Relaxed structures from a DFT study of Sn on Ag's site at the top of the slip by 1/6[11-2] on (111) in Ag (Fm-3m)

They can include metastable forms and reference structures, such as a clean host or a free molecule. Learned potentials proposed many of the starting structures, and made any amorphous part.

A guest at one site (Ag107Sn), relaxed in r2SCAN with the slip held:
108
Lattice="8.7081 -5.0276 0 0 10.0552 0 0.7547 0.4357 21.4072" pbc="T T T"
Ag 5.806 -1.676 1.14
Ag 8.708 -1.675 1.136
Ag 1.453 0.839 1.128
Ag 4.355 0.838 1.134
Ag 7.256 0.837 1.143
Ag 2.903 3.353 1.134
Ag 5.805 3.351 1.14
Ag 8.708 3.351 1.135
Ag 1.451 5.866 1.14
Ag 4.353 5.865 1.143
Ag 7.256 5.866 1.135
Ag 2.903 8.378 1.136
Ag 8.709 -3.352 3.496
Ag 4.358 -0.84 3.502
Ag 7.26 -0.838 3.505
Ag 2.904 1.677 3.495
Ag 5.804 1.673 3.505
Ag 8.706 1.678 3.504
Ag 1.451 4.195 3.502
Ag 4.351 4.19 3.505
Ag 7.253 4.188 3.5
Ag 2.904 6.706 3.505
Ag 5.806 6.701 3.504
Ag 1.451 9.218 3.496
Ag 2.92 -0.007 5.849
Ag 1.454 2.532 5.849
Ag 7.252 -2.511 5.87
Ag 5.811 -0.004 5.875
Ag 8.707 0.003 5.878
Ag 4.359 2.517 5.868
Ag 7.251 2.509 5.872
Ag 2.902 5.035 5.875
Ag 5.798 5.026 5.872
Ag 8.693 5.019 5.852
Ag 1.451 7.536 5.87
Ag 4.357 7.539 5.878
Ag 5.809 -1.675 8.257
Ag 8.7 -1.656 8.259
Sn 1.448 0.836 8.268
Ag 4.392 0.843 8.254
Ag 7.261 0.833 8.255
Ag 8.68 3.321 8.254
Ag 2.926 3.382 8.254
Ag 5.803 3.35 8.251
Ag 1.453 5.868 8.257
Ag 4.352 5.872 8.255
Ag 7.217 5.857 8.254
Ag 2.916 8.362 8.259
Ag 6.554 -2.915 10.704
Ag 2.213 -0.414 10.741
Ag 5.114 -0.402 10.708
Ag 8.011 -0.401 10.708
Ag 0.748 2.123 10.741
Ag 3.676 2.122 10.722
Ag 6.56 2.11 10.695
Ag 2.209 4.63 10.708
Ag 5.108 4.626 10.695
Ag 7.996 4.616 10.721
Ag 0.752 7.133 10.704
Ag 3.658 7.138 10.708
Ag 5.106 -2.075 13.077
Ag 8.006 -2.077 13.08
Ag 0.752 0.434 13.088
Ag 3.658 0.436 13.085
Ag 6.561 0.44 13.076
Ag 2.207 2.95 13.085
Ag 8.012 2.946 13.074
Ag 5.114 2.953 13.079
Ag 0.756 5.46 13.077
Ag 3.661 5.462 13.076
Ag 6.558 5.466 13.074
Ag 2.205 7.972 13.08
Ag 8.009 -3.754 15.446
Ag 3.658 -1.241 15.446
Ag 6.56 -1.238 15.442
Ag 5.11 1.274 15.444
Ag 8.012 1.273 15.439
Ag 0.754 3.788 15.446
Ag 3.658 3.788 15.444
Ag 6.561 3.788 15.442
Ag 2.207 6.3 15.442
Ag 5.109 6.302 15.439
Ag 0.753 8.813 15.446
Ag 2.206 1.274 15.451
Ag 6.558 -2.917 17.811
Ag 2.206 -0.405 17.813
Ag 5.111 -0.403 17.81
Ag 8.011 -0.4 17.809
Ag 0.752 2.113 17.813
Ag 3.659 2.113 17.812
Ag 6.562 2.11 17.809
Ag 2.207 4.628 17.81
Ag 5.109 4.628 17.809
Ag 8.009 4.624 17.814
Ag 0.753 7.138 17.811
Ag 3.659 7.138 17.809
Ag 5.108 -2.081 20.179
Ag 8.01 -2.076 20.178
Ag 0.753 0.435 20.176
Ag 3.66 0.435 20.173
Ag 6.563 0.436 20.178
Ag 8.01 2.947 20.18
Ag 2.207 2.953 20.173
Ag 5.11 2.95 20.176
Ag 0.752 5.464 20.179
Ag 3.659 5.465 20.178
Ag 6.557 5.464 20.18
Ag 2.207 7.975 20.178

A guest at one site (Ag107Sn), relaxed in r2SCAN with the slip held:
108
Lattice="8.7081 -5.0276 0 0 10.0552 0 0.7547 0.4357 21.4072" pbc="T T T"
Ag 5.807 -1.675 1.135
Ag 8.708 -1.678 1.133
Ag 1.448 0.836 1.13
Ag 4.355 0.838 1.124
Ag 7.26 0.836 1.131
Ag 8.708 3.35 1.135
Ag 2.903 3.352 1.124
Ag 5.806 3.352 1.125
Ag 1.453 5.866 1.135
Ag 4.354 5.87 1.131
Ag 7.255 5.867 1.135
Ag 2.901 8.381 1.133
Ag 8.704 -3.353 3.505
Ag 4.354 -0.845 3.498
Ag 7.26 -0.842 3.505
Ag 2.888 1.667 3.477
Ag 5.822 1.667 3.477
Ag 8.712 1.674 3.506
Ag 1.445 4.193 3.498
Ag 4.355 4.208 3.477
Ag 7.263 4.193 3.498
Ag 2.901 6.708 3.505
Ag 5.805 6.708 3.506
Ag 1.448 9.215 3.505
Ag 7.257 -2.514 5.884
Ag 2.888 -0.027 5.884
Ag 5.821 -0.026 5.885
Ag 8.708 0 5.885
Ag 1.42 2.514 5.884
Sn 4.354 2.514 5.888
Ag 7.287 2.513 5.886
Ag 8.708 5.028 5.883
Ag 2.888 5.054 5.885
Ag 5.82 5.054 5.886
Ag 1.451 7.541 5.884
Ag 4.354 7.541 5.885
Ag 5.807 -1.679 8.264
Ag 8.704 -1.673 8.264
Ag 1.443 0.833 8.27
Ag 4.351 0.818 8.295
Ag 7.263 0.835 8.273
Ag 2.884 3.359 8.295
Ag 5.822 3.361 8.297
Ag 8.713 3.353 8.263
Ag 1.45 5.869 8.264
Ag 4.355 5.873 8.273
Ag 7.261 5.869 8.263
Ag 2.903 8.374 8.264
Ag 6.562 -2.917 10.704
Ag 2.208 -0.402 10.7
Ag 5.111 -0.407 10.71
Ag 8.012 -0.403 10.708
Ag 0.755 2.113 10.7
Ag 3.658 2.112 10.716
Ag 6.561 2.108 10.714
Ag 2.203 4.63 10.71
Ag 5.106 4.628 10.714
Ag 8.01 4.625 10.702
Ag 0.755 7.141 10.704
Ag 3.657 7.14 10.708
Ag 5.11 -2.079 13.073
Ag 8.012 -2.079 13.069
Ag 0.754 0.436 13.068
Ag 3.656 0.434 13.074
Ag 6.561 0.435 13.076
Ag 2.204 2.949 13.074
Ag 5.108 2.949 13.08
Ag 8.012 2.95 13.074
Ag 0.755 5.465 13.073
Ag 3.657 5.465 13.076
Ag 6.561 5.464 13.074
Ag 2.206 7.978 13.069
Ag 8.011 -3.752 15.438
Ag 3.656 -1.242 15.44
Ag 6.562 -1.242 15.439
Ag 2.204 1.272 15.441
Ag 5.109 1.271 15.442
Ag 8.014 1.273 15.44
Ag 0.753 3.787 15.44
Ag 3.655 3.789 15.442
Ag 6.562 3.788 15.44
Ag 2.206 6.304 15.439
Ag 5.11 6.303 15.44
Ag 0.756 8.814 15.438
Ag 6.562 -2.914 17.808
Ag 2.205 -0.404 17.808
Ag 5.109 -0.404 17.806
Ag 8.012 -0.404 17.808
Ag 0.752 2.112 17.808
Ag 3.656 2.111 17.805
Ag 6.563 2.111 17.804
Ag 2.204 4.626 17.806
Ag 5.109 4.628 17.804
Ag 8.013 4.626 17.806
Ag 0.757 7.14 17.808
Ag 3.656 7.141 17.808
Ag 5.109 -2.078 20.176
Ag 8.011 -2.079 20.178
Ag 0.754 0.435 20.177
Ag 3.658 0.434 20.171
Ag 6.561 0.434 20.172
Ag 8.013 2.949 20.172
Ag 2.205 2.95 20.171
Ag 5.11 2.95 20.165
Ag 0.755 5.463 20.176
Ag 3.656 5.465 20.172
Ag 6.561 5.465 20.172
Ag 2.205 7.977 20.178

A guest at one site (Ag107Sn), relaxed in r2SCAN with the slip held:
108
Lattice="8.7081 -5.0276 0 0 10.0552 0 0.7547 0.4357 21.4072" pbc="T T T"
Ag 5.808 -1.68 1.135
Ag 8.702 -1.672 1.127
Ag 1.436 0.829 1.105
Ag 4.371 0.829 1.106
Ag 7.26 0.836 1.135
Ag 8.705 3.349 1.134
Ag 2.903 3.371 1.106
Ag 5.812 3.355 1.127
Ag 1.45 5.87 1.135
Ag 4.354 5.87 1.135
Ag 7.253 5.864 1.134
Ag 2.903 8.372 1.127
Ag 8.678 -3.352 3.513
Ag 4.369 -0.864 3.514
Ag 7.257 -0.838 3.514
Sn 2.903 1.676 3.514
Ag 5.836 1.676 3.515
Ag 8.708 1.676 3.514
Ag 1.436 4.216 3.514
Ag 4.369 4.216 3.515
Ag 7.257 4.19 3.514
Ag 2.903 6.703 3.514
Ag 5.805 6.703 3.514
Ag 1.436 9.191 3.513
Ag 7.253 -2.511 5.892
Ag 2.902 -0.019 5.922
Ag 5.812 -0.004 5.901
Ag 8.705 0.004 5.892
Ag 1.434 2.523 5.922
Ag 4.369 2.522 5.923
Ag 7.261 2.515 5.893
Ag 2.903 5.035 5.901
Ag 5.809 5.03 5.893
Ag 8.702 5.024 5.9
Ag 1.451 7.537 5.892
Ag 4.356 7.537 5.892
Ag 5.804 -1.677 8.264
Ag 8.704 -1.674 8.268
Ag 1.45 0.837 8.274
Ag 4.354 0.837 8.275
Ag 7.257 0.841 8.266
Ag 2.902 3.353 8.275
Ag 5.81 3.355 8.269
Ag 8.71 3.35 8.264
Ag 1.45 5.865 8.264
Ag 4.357 5.865 8.266
Ag 7.257 5.868 8.264
Ag 2.902 8.375 8.268
Ag 6.56 -2.916 10.698
Ag 2.205 -0.404 10.704
Ag 5.11 -0.403 10.704
Ag 8.012 -0.401 10.7
Ag 0.753 2.112 10.704
Ag 3.657 2.111 10.709
Ag 6.56 2.111 10.702
Ag 2.206 4.627 10.704
Ag 5.108 4.626 10.702
Ag 8.012 4.625 10.698
Ag 0.755 7.139 10.698
Ag 3.658 7.139 10.7
Ag 5.111 -2.08 13.068
Ag 8.009 -2.079 13.069
Ag 0.753 0.434 13.071
Ag 3.658 0.433 13.071
Ag 6.563 0.435 13.069
Ag 8.013 2.948 13.067
Ag 2.204 2.951 13.071
Ag 5.11 2.95 13.07
Ag 0.754 5.466 13.068
Ag 3.658 5.466 13.069
Ag 6.56 5.465 13.067
Ag 2.204 7.976 13.069
Ag 8.009 -3.754 15.437
Ag 3.657 -1.242 15.435
Ag 6.56 -1.242 15.437
Ag 2.205 1.273 15.435
Ag 5.112 1.273 15.433
Ag 8.013 1.274 15.437
Ag 0.753 3.788 15.435
Ag 3.658 3.79 15.433
Ag 6.561 3.788 15.435
Ag 2.204 6.303 15.437
Ag 5.11 6.303 15.437
Ag 0.754 8.813 15.437
Ag 6.559 -2.916 17.807
Ag 2.206 -0.404 17.801
Ag 5.109 -0.404 17.801
Ag 8.012 -0.403 17.805
Ag 0.753 2.112 17.801
Ag 3.658 2.112 17.795
Ag 6.562 2.112 17.802
Ag 2.205 4.627 17.801
Ag 5.11 4.627 17.802
Ag 8.011 4.625 17.806
Ag 0.754 7.139 17.807
Ag 3.657 7.14 17.805
Ag 5.11 -2.077 20.172
Ag 8.011 -2.081 20.171
Ag 0.751 0.434 20.167
Ag 3.658 0.435 20.161
Ag 6.564 0.433 20.168
Ag 8.011 2.947 20.172
Ag 2.206 2.95 20.161
Ag 5.11 2.95 20.162
Ag 0.756 5.464 20.172
Ag 3.657 5.467 20.168
Ag 6.558 5.464 20.172
Ag 2.204 7.978 20.171

A guest at one site (Ag107Sn), relaxed in r2SCAN with the slip held:
108
Lattice="8.7081 -5.0276 0 0 10.0552 0 0.7547 0.4357 21.4072" pbc="T T T"
Ag 5.805 -1.676 1.143
Ag 8.693 -1.65 1.143
Sn 1.451 0.838 1.143
Ag 4.385 0.837 1.144
Ag 7.257 0.838 1.143
Ag 8.693 3.325 1.143
Ag 2.918 3.378 1.144
Ag 5.805 3.352 1.143
Ag 1.451 5.866 1.143
Ag 4.354 5.866 1.143
Ag 7.226 5.866 1.143
Ag 2.918 8.353 1.143
Ag 4.36 -0.842 3.53
Ag 7.254 -0.834 3.522
Ag 5.809 1.677 3.523
Ag 8.708 1.671 3.522
Ag 1.451 4.197 3.53
Ag 4.357 4.192 3.523
Ag 7.25 4.186 3.53
Ag 2.904 6.699 3.522
Ag 5.802 6.706 3.522
Ag 8.691 -3.343 3.551
Ag 2.918 1.685 3.552
Ag 1.451 9.198 3.551
Ag 7.253 -2.512 5.896
Ag 2.903 -0.001 5.904
Ag 5.805 0.002 5.894
Ag 8.706 -0.001 5.892
Ag 1.451 2.514 5.904
Ag 4.358 2.516 5.898
Ag 7.259 2.513 5.893
Ag 2.905 5.026 5.894
Ag 5.805 5.03 5.893
Ag 8.707 5.027 5.902
Ag 1.452 7.537 5.896
Ag 4.353 7.54 5.892
Ag 5.805 -1.676 8.259
Ag 8.707 -1.674 8.264
Ag 1.45 0.837 8.27
Ag 4.356 0.837 8.263
Ag 7.257 0.838 8.258
Ag 2.903 3.353 8.263
Ag 5.807 3.352 8.26
Ag 8.707 3.35 8.263
Ag 1.451 5.865 8.259
Ag 4.355 5.866 8.258
Ag 7.255 5.865 8.263
Ag 2.904 8.378 8.264
Ag 6.558 -2.917 10.697
Ag 2.207 -0.405 10.701
Ag 5.111 -0.403 10.696
Ag 8.011 -0.399 10.697
Ag 0.753 2.114 10.701
Ag 3.658 2.112 10.697
Ag 6.561 2.11 10.695
Ag 2.207 4.628 10.696
Ag 5.108 4.627 10.695
Ag 8.009 4.624 10.699
Ag 0.753 7.138 10.697
Ag 3.659 7.137 10.697
Ag 5.109 -2.08 13.066
Ag 8.01 -2.077 13.065
Ag 0.753 0.435 13.064
Ag 3.66 0.435 13.062
Ag 6.562 0.436 13.066
Ag 8.01 2.947 13.066
Ag 2.207 2.953 13.062
Ag 5.11 2.95 13.064
Ag 0.753 5.465 13.066
Ag 3.659 5.465 13.066
Ag 6.557 5.464 13.066
Ag 2.206 7.975 13.065
Ag 8.01 -3.753 15.43
Ag 3.658 -1.242 15.43
Ag 6.56 -1.241 15.435
Ag 2.207 1.274 15.424
Ag 5.11 1.274 15.43
Ag 8.011 1.273 15.436
Ag 0.754 3.789 15.43
Ag 3.658 3.789 15.43
Ag 6.559 3.787 15.435
Ag 2.206 6.302 15.435
Ag 5.108 6.301 15.436
Ag 0.755 8.814 15.43
Ag 6.56 -2.919 17.8
Ag 2.206 -0.403 17.79
Ag 5.112 -0.404 17.797
Ag 8.013 -0.401 17.801
Ag 0.755 2.112 17.79
Ag 3.658 2.112 17.791
Ag 6.56 2.11 17.801
Ag 2.206 4.63 17.797
Ag 5.107 4.626 17.801
Ag 8.008 4.623 17.796
Ag 0.753 7.141 17.8
Ag 3.659 7.14 17.801
Ag 0.74 0.427 20.142
Ag 3.674 0.427 20.143
Ag 2.207 2.969 20.143
Ag 5.112 -2.082 20.172
Ag 8.005 -2.074 20.164
Ag 6.564 0.433 20.172
Ag 8.008 2.947 20.171
Ag 5.115 2.953 20.164
Ag 0.753 5.468 20.172
Ag 3.657 5.468 20.172
Ag 6.556 5.462 20.171
Ag 2.206 7.97 20.164

A guest at one site (Ag107Sn), relaxed in r2SCAN with the slip held:
108
Lattice="8.7081 -5.0276 0 0 10.0552 0 0.7547 0.4357 21.4072" pbc="T T T"
Ag 5.802 -1.672 1.151
Ag 8.708 -1.669 1.159
Ag 1.467 0.847 1.181
Ag 4.358 0.839 1.151
Ag 7.257 0.834 1.151
Ag 5.799 3.348 1.159
Ag 8.708 3.333 1.18
Ag 2.906 3.355 1.151
Ag 1.453 5.861 1.151
Ag 4.35 5.868 1.151
Ag 7.24 5.875 1.18
Ag 2.909 8.376 1.159
Ag 8.708 -3.351 3.533
Ag 4.354 -0.835 3.523
Ag 7.255 -0.839 3.522
Ag 2.906 1.678 3.527
Ag 5.807 1.675 3.522
Ag 8.708 1.672 3.526
Ag 1.454 4.188 3.523
Ag 4.354 4.192 3.522
Ag 7.256 4.189 3.532
Ag 2.901 6.702 3.522
Ag 5.802 6.706 3.526
Ag 1.451 9.217 3.533
Ag 7.256 -2.512 5.892
Ag 2.904 -0.001 5.893
Ag 5.806 0 5.886
Ag 8.708 -0.001 5.888
Ag 1.451 2.515 5.893
Ag 4.355 2.514 5.888
Ag 7.256 2.512 5.892
Ag 2.903 5.028 5.886
Ag 5.804 5.028 5.892
Ag 8.707 5.027 5.899
Ag 1.452 7.54 5.892
Ag 4.354 7.542 5.888
Ag 5.805 -1.674 8.257
Ag 8.708 -1.674 8.258
Ag 1.453 0.839 8.258
Ag 4.357 0.838 8.257
Ag 7.255 0.836 8.257
Ag 8.708 3.349 8.261
Ag 2.904 3.354 8.257
Ag 5.805 3.351 8.26
Ag 1.453 5.864 8.257
Ag 4.352 5.865 8.257
Ag 7.254 5.867 8.261
Ag 2.904 8.378 8.258
Ag 6.559 -2.915 10.694
Ag 2.209 -0.403 10.691
Ag 5.111 -0.402 10.694
Ag 8.01 -0.401 10.695
Ag 0.755 2.114 10.691
Ag 3.658 2.112 10.692
Ag 6.559 2.109 10.695
Ag 2.208 4.627 10.694
Ag 5.106 4.626 10.695
Ag 8.01 4.624 10.693
Ag 0.755 7.137 10.694
Ag 3.658 7.137 10.695
Ag 5.109 -2.078 13.064
Ag 8.011 -2.077 13.06
Ag 0.756 0.436 13.053
Ag 3.659 0.436 13.059
Ag 6.559 0.435 13.066
Ag 5.108 2.949 13.064
Ag 8.011 2.948 13.059
Ag 2.207 2.951 13.059
Ag 0.755 5.464 13.064
Ag 3.657 5.463 13.066
Ag 6.559 5.464 13.059
Ag 2.207 7.976 13.06
Ag 8.011 -3.754 15.419
Ag 3.661 -1.242 15.426
Ag 6.562 -1.239 15.43
Ag 2.207 1.274 15.42
Ag 5.109 1.272 15.43
Ag 8.009 1.275 15.429
Ag 0.755 3.792 15.426
Ag 3.656 3.788 15.43
Ag 6.556 3.785 15.425
Ag 2.208 6.302 15.43
Ag 5.109 6.299 15.429
Ag 0.755 8.815 15.419
Ag 6.554 -2.912 17.793
Ag 2.223 -0.411 17.772
Ag 5.113 -0.404 17.801
Ag 8.01 -0.398 17.801
Ag 0.755 2.131 17.772
Ag 3.664 2.115 17.793
Ag 6.557 2.109 17.8
Ag 2.206 4.63 17.801
Ag 5.105 4.624 17.8
Ag 7.996 4.617 17.771
Ag 0.755 7.132 17.793
Ag 3.66 7.136 17.801
Ag 5.109 -2.078 20.18
Ag 7.996 -2.052 20.18
Sn 0.755 0.436 20.18
Ag 3.688 0.436 20.18
Ag 6.56 0.436 20.18
Ag 5.109 2.95 20.18
Ag 7.996 2.923 20.179
Ag 2.221 2.976 20.18
Ag 0.755 5.463 20.18
Ag 3.657 5.463 20.18
Ag 6.529 5.464 20.179
Ag 2.221 7.951 20.18
